Relaxed structures: amorphous Zr67Hf17Ba16 oxynitride with 27% N

A learned potential made each cell by melting and quenching, and DFT then relaxed it at 0 K.

A cell of the glass, with its volume free (Ba6Hf6N16O44Zr25), relaxed in r2SCAN+rVV10:
97
Lattice="11.291 0 0 0 11.291 0 0 0 11.291" pbc="T T T"
Hf 1.87 4.27 0.144
Ba 6.413 10.2 0.181
O 7.281 3.963 0.51
N 2.368 6.312 0.475
O 4.337 8.573 0.581
O 8.032 1.082 0.927
O 10.668 0.514 0.959
O 5.256 1.409 1.016
Ba 9.786 4.797 1.09
N 2.813 2.591 1.231
O 11.049 7.218 1.189
Zr 2.794 9.722 1.385
Zr 0.751 1.926 1.614
Hf 6.77 2.476 1.661
O 8.294 6.739 1.838
O 0.934 4.307 1.992
O 1.938 0.281 2.182
O 4.359 10.761 2.253
Zr 9.132 0.282 2.499
Zr 1.476 6.519 2.546
Zr 3.778 1.426 2.741
Ba 5.992 6.051 2.747
Zr 9.665 7.833 2.722
O 7.383 10.417 2.712
N 2.112 8.563 2.874
O 10.085 9.858 2.902
O 5.339 3.248 2.962
O 10.678 1.637 3.292
O 7.886 2.173 3.418
O 5.167 8.28 3.528
N 11.102 6.611 3.716
Zr 5.69 10.173 3.775
O 2.931 6.115 3.907
O 5.323 0.943 4.221
Ba 0.88 10.641 4.38
Zr 3.371 8.068 4.525
O 2.773 1.661 4.568
N 8.708 7.596 4.62
Zr 6.275 2.783 4.738
O 3.658 10.182 4.938
O 10.186 4.132 4.966
Zr 9.741 2.168 5.163
O 6.437 4.751 5.189
Zr 10.04 6.122 5.348
Ba 1.658 4.029 5.378
N 9.084 0.05 5.452
Zr 8.433 9.208 5.744
N 6.494 10.099 5.73
Hf 3.882 0.677 6.045
O 4.843 7.448 6.109
N 7.998 2.668 6.267
N 2.222 7.931 6.305
O 11.161 1.489 6.462
Zr 7.279 0.615 6.576
N 5.326 2.091 6.569
Hf 7.386 4.543 6.908
O 0.09 6.266 6.871
O 10.043 9.042 7.091
O 8.892 5.744 7.21
Hf 5.599 8.875 7.204
O 3.327 4.713 7.26
Zr 3.43 6.709 7.477
O 7.503 8.372 7.482
Zr 10.251 11.188 7.476
Zr 0.758 8.191 7.647
O 4.358 10.457 7.582
N 2.718 1.313 7.73
O 0.299 3.768 7.978
N 8.218 11.176 8.102
Zr 4.506 3.22 8.159
N 0.788 10.206 8.362
N 6.101 4.593 8.466
Zr 10.492 5.274 8.597
O 4.842 7.719 8.78
Zr 2.748 10.751 8.847
Zr 1.094 2.176 8.853
Hf 8.886 8.456 9.018
N 2.187 7.408 9.067
O 10.631 1.073 9.178
O 10.595 7.355 9.179
O 8.896 4.532 9.646
O 5.306 2.126 9.663
Ba 8.293 1.982 9.805
O 2.818 3.303 9.78
O 7.704 7.23 10.024
Zr 6.981 5.38 10.174
O 1.805 0.765 10.284
O 0.306 5.298 10.387
N 9.421 9.81 10.369
O 3.972 10.87 10.536
Zr 3.964 7.148 10.637
Zr 11.142 10.751 10.564
Zr 0.779 7.318 10.76
Zr 3.781 1.61 10.853
O 0.377 2.832 11.112
O 5.289 5.811 11.2
O 1.313 9.373 11.216

A cell of the glass, with its volume free (Ba6Hf6N16O44Zr25), relaxed in r2SCAN+rVV10:
97
Lattice="11.0877 0 0 0 11.0877 0 0 0 11.0877" pbc="T T T"
Hf 6.586 0.797 0.092
Zr 0.43 8.481 0.14
O 2.649 8.534 0.111
O 2.869 4.05 0.184
O 0.047 4.353 0.224
Zr 7.44 8.323 0.198
Zr 3.79 10.35 0.382
N 4.548 1.175 0.526
O 8.281 10.564 0.504
O 1.882 0.434 0.562
Zr 7.269 4.217 0.552
Hf 9.828 5.942 0.862
O 0.779 6.607 0.889
Zr 1.346 2.801 1.038
Zr 9.295 1.647 1.211
N 5.52 3.51 1.164
N 7.546 6.275 1.19
O 0.601 9.333 1.919
N 8.726 3.587 2.095
O 6.849 8.701 2.1
N 7.154 1.2 2.222
Ba 3.88 7.004 2.173
N 11.021 2.094 2.308
O 3.843 9.89 2.326
Zr 0.943 0.173 2.431
Zr 4.771 1.908 2.433
N 2.716 2.061 2.619
O 1.202 4.439 2.654
O 9.865 11.028 2.661
O 9.761 6.035 2.844
Zr 8.026 10.296 2.855
Zr 7.668 6.793 3.162
Zr 10.474 4.083 3.542
Zr 7.497 2.88 3.615
O 8.687 8.436 3.795
O 5.517 3.294 3.867
Hf 2.455 3.521 4.017
O 3.568 5.217 3.985
O 5.792 6.822 4.048
Ba 0.233 7.889 4.051
O 4.88 0.7 4.196
Hf 3.579 10.21 4.211
O 1.673 10.874 4.253
O 2.995 8.241 4.36
O 7.511 4.972 4.524
O 7.736 11.064 4.747
O 9.092 2.921 4.853
O 0.718 3.256 4.962
Zr 5.349 5.063 4.989
O 10.273 5.406 5.255
Ba 10.56 0.895 5.489
O 5.118 9.513 5.474
Hf 6.1 0.489 5.831
O 3.263 3.266 5.894
O 10.464 9.4 5.935
Zr 3.963 7.923 6.142
Ba 7.812 8.542 6.161
Zr 8.855 4.494 6.338
N 6.231 2.441 6.591
N 4.56 6.046 6.635
Ba 1.469 5.267 6.787
O 4.329 0.372 7.011
N 2.134 8.227 7.145
Zr 4.132 2.382 7.4
N 7.39 5.512 7.507
O 6.948 10.557 7.484
Zr 0.308 9.111 7.612
O 0.532 0.168 7.718
O 9.05 2.795 7.839
O 10.054 5.233 7.902
O 9.527 8.246 8.127
O 4.781 8.358 8.126
Zr 7.049 2.93 8.53
O 4.41 4.045 8.503
Zr 5.464 5.958 8.495
Zr 5.259 10.457 8.631
Zr 8.772 6.532 8.865
O 1.079 4.222 9.002
Ba 9.132 11.037 9.083
O 2.937 1.98 9.162
Zr 2.94 8.183 9.155
N 5.762 1.497 9.267
O 1.063 7.21 9.39
O 3.236 10.319 9.379
Zr 1.451 0.655 9.495
Zr 10.279 3.539 9.485
O 6.899 7.25 9.591
O 3.625 6.339 9.742
O 0.439 9.813 9.698
O 6.257 4.364 9.841
O 8.954 4.991 10.28
N 11.008 1.788 10.416
Zr 1.713 5.502 10.398
Hf 4.491 3.064 10.459
N 8.129 2.308 10.564
N 5.774 9.938 10.628
N 9.49 7.767 10.977

A cell of the glass, with its volume free (Ba6Hf7N16O44Zr24), relaxed in r2SCAN+rVV10:
97
Lattice="11.2535 0 0 0 11.2535 0 0 0 11.2535" pbc="T T T"
O 9.669 1.908 0.038
Ba 3.138 7.785 0.095
O 0.391 3.505 0.234
Ba 7.667 6.403 0.189
Ba 4.891 0.122 0.375
O 7.104 1.335 0.6
Zr 1.151 11.138 0.612
N 5.732 4.126 0.786
O 6.801 9.393 1.045
O 8.79 4.243 1.291
O 5.107 6.891 1.28
O 2.932 5.117 1.582
O 1.278 9.379 1.72
O 4.208 9.355 1.748
Hf 10.307 2.949 1.77
Zr 7.255 3.009 1.771
O 2.8 0.293 1.926
Ba 8.857 10.543 1.879
O 0.288 1.165 2.114
Ba 0.269 6.904 2.178
O 9.134 7.501 2.159
Hf 4.892 5.21 2.327
Zr 5.889 8.415 2.476
O 0.287 4.184 2.888
N 8.789 2.186 3.109
Zr 2.811 9.473 3.115
O 6.547 6.413 3.193
Zr 1.868 1.256 3.434
O 3.146 2.772 3.556
N 6.203 3.457 3.557
O 7.41 8.852 3.824
Zr 8.463 6.92 3.886
O 2.103 7.78 3.938
Zr 1.812 4.253 4.142
N 3.739 5.177 4.384
N 4.642 9.011 4.434
O 10.512 6.671 4.546
O 2.329 10.891 4.556
O 8.642 4.933 4.681
Zr 8.082 2.981 4.822
Zr 4.806 3.382 4.942
O 1.026 2.294 4.979
Zr 3.574 7.096 5.395
O 4.606 1.359 5.546
Zr 6.495 8.495 5.722
O 10.101 0.057 5.817
O 8.525 7.909 5.84
Ba 0.182 8.916 5.796
Zr 4.129 10.602 5.818
O 1.089 4.793 5.956
Hf 10.292 5.316 6.005
O 9.856 3.192 6.175
N 5.388 6.864 6.24
O 7.57 1.451 6.304
O 6.219 3.548 6.443
Zr 11.106 1.643 6.52
O 2.848 9.062 6.529
N 6.143 10.371 6.566
O 2.965 6.364 7.223
Hf 8.544 11.181 7.222
O 8.694 5.565 7.311
O 10.88 6.869 7.299
Zr 5.712 1.481 7.418
O 3.675 2.861 7.783
Zr 2.279 4.495 7.848
O 1.21 11.132 7.799
Zr 8.756 7.567 7.889
O 1.081 2.528 7.961
O 9.651 9.526 7.983
N 4.099 0.004 8.073
Zr 7.39 4.214 8.076
N 6.824 8.057 8.094
Hf 4.889 6.69 8.267
N 9.81 1.043 8.437
Zr 2.719 9.559 8.489
Zr 5.901 9.772 8.574
N 7.21 0.052 8.934
Zr 2.566 1.384 8.921
N 6.313 2.589 9.112
N 0.667 4.722 9.096
O 0.939 8.685 9.086
Hf 10.976 10.632 9.149
N 6.233 5.376 9.18
N 4.294 8.469 9.181
O 8.899 3.476 9.291
Hf 0.17 6.758 9.303
N 3.457 5.271 9.574
Zr 10.854 2.863 9.671
O 9.556 7.04 9.746
Zr 8.02 1.631 9.998
O 0.752 1.121 10.116
Zr 4.999 3.894 10.122
O 2.567 10.71 10.365
O 3.161 2.629 10.489
Zr 2.046 4.595 11.066
O 1.049 6.418 11.096
O 10.691 10.3 11.097

A cell of the glass, with its volume free (Ba6Hf7N18O47Zr27), relaxed in r2SCAN+rVV10:
105
Lattice="11.3693 0 0 0 11.3693 0 0 0 11.3693" pbc="T T T"
Zr 11.052 3.242 0.093
N 4.483 3.991 0.119
N 9.193 1.887 0.163
N 0.599 1.272 0.373
Zr 9.031 6.004 0.374
N 4.588 6.735 0.511
N 1.605 4.147 0.555
N 1.807 7.012 0.775
Zr 10.176 0.113 0.857
Zr 5.945 5.178 1.082
O 7.432 7.133 1.212
Zr 0.059 8.245 1.218
O 2.757 9.64 1.339
Ba 5.053 0.158 1.421
O 3.077 1.763 1.491
O 5.406 8.95 1.663
O 8.005 4.544 1.902
Zr 8.556 2.517 2.036
O 10.648 6.27 1.953
Zr 3.56 7.842 2.01
O 0.085 10.237 1.967
O 10.725 3.162 2.131
Zr 1.297 1.996 2.323
Zr 1.265 5.465 2.398
O 6.756 1.754 2.619
O 9.644 8.703 2.827
N 9.211 0.493 2.858
O 5.85 5.485 3.147
Zr 1.921 10.138 3.107
O 1.695 3.68 3.275
O 2.995 6.218 3.252
N 1.037 8.231 3.294
Ba 6.93 8.435 3.602
O 0.679 0.54 3.682
O 3.185 0.253 3.911
Hf 10.422 7.163 3.9
O 3.775 8.855 3.858
Zr 7.502 4.784 4.041
Zr 10.262 10.454 3.985
O 8.534 2.986 4.085
Zr 7.572 0.792 4.281
O 5.948 10.901 4.337
O 0.569 5.908 4.416
Ba 3.88 3.825 4.502
N 8.674 6.383 4.776
Zr 2.288 7.512 5.019
Ba 10.758 3.736 5.12
O 8.54 10.417 5.124
O 6.302 3.759 5.308
Zr 4.219 10.49 5.344
O 10.437 8.492 5.418
N 2.099 9.81 5.534
Zr 1.598 0.666 5.64
O 1.535 2.649 5.771
O 4.031 7.086 6.02
N 11.011 11.192 6.018
O 3.717 0.928 6.233
O 7.88 1.294 6.264
Zr 8.805 7.721 6.52
O 3.02 4.593 6.83
O 1.254 7.475 6.784
O 6.982 8.337 6.818
Zr 0.492 9.376 6.848
Zr 6.969 3.057 7.043
O 8.83 3.797 6.973
Hf 9.167 11.321 7.13
O 4.625 10.306 7.564
Zr 1.832 3.248 7.731
O 0.046 4.198 7.684
Zr 4.134 6.017 7.677
O 1.771 1.104 7.795
O 9.865 9.177 7.861
N 5.841 4.759 8.032
O 8.947 6.436 7.972
O 5.696 1.783 8.079
Hf 3.902 0.892 8.263
Hf 6.224 9.404 8.453
N 10.06 1.159 8.634
O 1.131 10.062 8.591
N 7.796 10.723 8.637
Zr 9.795 3.294 8.65
Zr 7.094 6.177 8.878
O 5.331 7.395 8.888
Ba 0.122 6.444 8.976
N 3.564 2.879 9.112
O 7.753 2.883 9.13
O 2.773 6.143 9.267
Hf 0.617 0.5 9.53
O 0.867 2.685 9.675
Zr 5.588 3.33 9.774
O 7.549 8.17 9.773
Zr 9.278 9.326 9.912
Ba 2.92 9.078 10.033
O 2.81 0.456 10.073
Zr 7.872 0.982 10.053
O 5.407 9.752 10.312
N 9.953 4.642 10.387
O 10.998 10.335 10.631
N 7.053 5.317 10.681
O 6.103 1.554 10.775
Hf 2.661 2.427 10.972
Hf 3.019 5.549 11.135
N 10.062 7.7 11.051
O 8.479 10.634 11.286
Zr 6.095 8.087 11.367

A cell of the glass, with its volume free (Ba6Hf6N16O44Zr25), relaxed in r2SCAN+rVV10:
97
Lattice="11.1316 0 0 0 11.1316 0 0 0 11.1316" pbc="T T T"
N 3.434 8.482 0.102
Zr 10.495 6.35 0.178
O 1.199 10.858 0.234
O 5.772 4.953 0.332
O 2.538 3.054 0.474
Zr 0.595 3.247 0.566
O 0.559 7.99 0.607
O 7.583 0.362 0.678
O 8.491 5.422 0.757
O 9.786 9.913 0.791
N 10.503 1.498 1.212
O 1.391 5.449 1.179
Zr 6.608 6.642 1.289
N 7.394 8.68 1.515
Hf 5.976 10.474 1.522
O 7.696 3.225 1.749
O 4.385 0.658 1.755
Zr 8.571 1.407 2.14
Zr 3.445 8.208 2.148
Ba 4.956 3.119 2.169
N 4.784 6.685 2.241
Zr 0.437 10.908 2.165
O 9.984 6.651 2.285
O 10.931 3.965 2.429
Zr 9.433 8.574 2.375
Zr 8.925 4.761 2.802
O 2.179 9.806 2.804
O 7.003 0.196 3.093
N 4.859 9.562 3.123
Zr 1.529 5.32 3.16
O 7.203 5.815 3.179
O 9.808 0.331 3.338
O 1.513 1.181 3.335
O 3.369 4.722 3.491
O 2.102 7.259 3.507
Zr 3.507 0.072 3.586
N 10.939 9.314 3.637
O 9.006 2.868 3.833
Zr 11.029 2.364 4.072
Hf 5.189 5.902 4.128
O 8.399 8.821 4.144
Zr 6.55 9.741 4.391
O 5.708 4.093 4.695
N 0.909 3.992 4.826
O 9.507 5.537 4.787
O 6.258 7.615 4.834
Zr 1.415 8.793 4.799
O 4.574 1.025 4.993
Zr 9.776 10.378 5.161
O 2.858 10.185 5.455
O 10.531 1.144 5.612
Zr 8.36 7.055 5.572
O 7.84 11.101 5.67
Ba 3.428 3.469 5.882
O 3.97 6.466 5.857
Ba 7.555 2.758 5.998
N 0.882 7.208 6.166
Zr 11.069 5.105 6.265
O 5.713 9.632 6.268
O 0.236 9.749 6.333
N 8.923 8.805 6.686
Zr 5.487 7.555 6.825
N 6.998 6.263 6.886
Zr 4.251 11.101 6.932
O 10.149 3.502 7.09
O 9.684 6.413 7.371
Hf 2.425 6.699 7.39
Ba 0.97 0.786 7.499
O 1.763 4.907 7.51
Hf 7.535 10.129 7.489
O 3.403 1.592 7.629
Zr 10.699 8.302 7.773
O 6.185 0.601 7.941
O 6.567 8.594 8.416
O 4.235 7.025 8.478
N 3.499 9.935 8.534
Zr 7.958 6.474 8.758
O 1.334 7.533 8.91
Zr 9.864 3.471 9.075
N 8.047 4.545 9.117
O 0.093 10.004 9.129
N 8.532 10.608 9.252
Zr 4.698 8.792 9.638
O 0.223 1.931 9.714
Zr 7.02 0.93 9.851
N 9.467 7.61 9.873
N 8.678 2.122 10.155
Ba 3.421 1.101 10.328
N 10.955 4.614 10.349
O 6.761 7.299 10.427
Zr 1.5 9.034 10.4
Hf 10.207 0.42 10.475
O 5.836 2.421 10.557
Zr 8.098 9.011 10.607
O 5.823 10.292 10.577
Ba 3.348 5.435 10.678
Hf 7.334 3.823 10.892

A cell of the glass, with its volume free (Ba6Hf6N16O44Zr25), relaxed in r2SCAN+rVV10:
97
Lattice="11.1217 0 0 0 11.1217 0 0 0 11.1217" pbc="T T T"
Zr 3.819 7.466 0.16
O 9.487 6.869 0.471
O 1.62 7.136 0.512
Hf 8.779 10.175 0.52
Zr 0.078 2.294 0.669
O 4.223 2.284 0.732
N 7.39 8.677 0.775
Zr 5.387 4.079 0.896
O 9.456 1.063 1.077
Zr 7.336 6.606 1.141
N 6.879 0.161 1.154
N 10.704 4.255 1.325
O 3.78 5.569 1.259
Zr 1.723 5.198 1.522
Zr 0.01 8.021 1.509
O 3.794 10.9 1.58
O 1.825 3.144 1.761
O 0.887 0.721 1.868
Zr 5.889 9.532 1.962
N 4.191 8.16 2.142
O 6.482 2.818 2.166
Zr 2.863 1.492 2.315
O 9.885 9.537 2.301
Zr 8.027 1.442 2.436
N 5.966 5.471 2.396
O 0.258 6.381 2.647
O 1.295 9.026 2.825
O 8.392 5.953 2.869
Zr 10.075 4.919 3.303
Hf 4.326 6.341 3.322
O 2.489 5.569 3.448
Zr 3.285 9.475 3.45
Zr 0.094 10.779 3.447
N 8.801 3.208 3.484
O 6.624 8.216 3.53
Zr 6.909 4.137 3.746
O 3.852 2.326 3.796
O 2.326 0.074 3.946
N 5.281 10.559 3.86
O 9.206 0.555 3.989
Zr 8.034 7.132 4.603
O 0.474 1.377 4.906
O 4.8 5.142 4.903
O 9.875 6.56 4.905
Hf 5.064 1.228 4.986
O 10.872 4.069 4.989
Zr 9.844 2.279 5.106
Ba 1.022 7.396 5.109
N 3.975 8.221 5.119
N 6.384 2.756 5.27
O 0.335 9.856 5.292
O 7.359 5.47 5.425
Zr 5.858 9.239 5.365
Ba 2.372 3.803 5.512
O 7.699 8.549 5.96
Zr 1.681 0.005 6.227
O 3.579 0.943 6.359
O 6.017 11.085 6.42
Zr 5.688 4.328 6.547
Ba 9.366 10.25 6.956
O 9.545 2.388 7.108
Ba 9.463 5.232 7.12
O 2.219 6.328 7.075
Hf 3.762 7.628 7.383
O 2.885 9.71 7.442
O 4.241 3.37 7.529
O 5.145 6.157 7.682
N 0.579 0.469 7.782
O 5.365 8.911 7.849
Hf 4.56 10.911 7.88
O 7.213 4.285 7.971
O 10.643 8.239 7.968
N 1.487 3.798 8.134
Zr 0.127 2.337 8.541
Ba 7.64 2.02 9.027
Zr 1.539 5.753 8.981
O 7.837 7.116 9.047
Zr 3.235 3.011 9.346
Zr 6.348 5.597 9.336
O 2.975 7.46 9.303
O 6.082 10.987 9.347
N 3.744 0.971 9.38
O 10.657 5.919 9.407
Hf 9.665 7.947 9.592
N 8.492 9.765 9.63
Zr 6.585 8.889 9.733
Ba 1.605 10.236 9.766
O 5.041 4.023 9.98
N 9.93 2.918 10.075
O 1.324 1.887 10.25
O 2.3 4.691 10.493
N 5.689 6.919 10.753
Zr 9.558 4.785 10.853
O 4.778 9.416 10.901
Zr 4.903 0.455 11.039
O 10.691 9.164 10.951
N 7.453 4.785 11.107
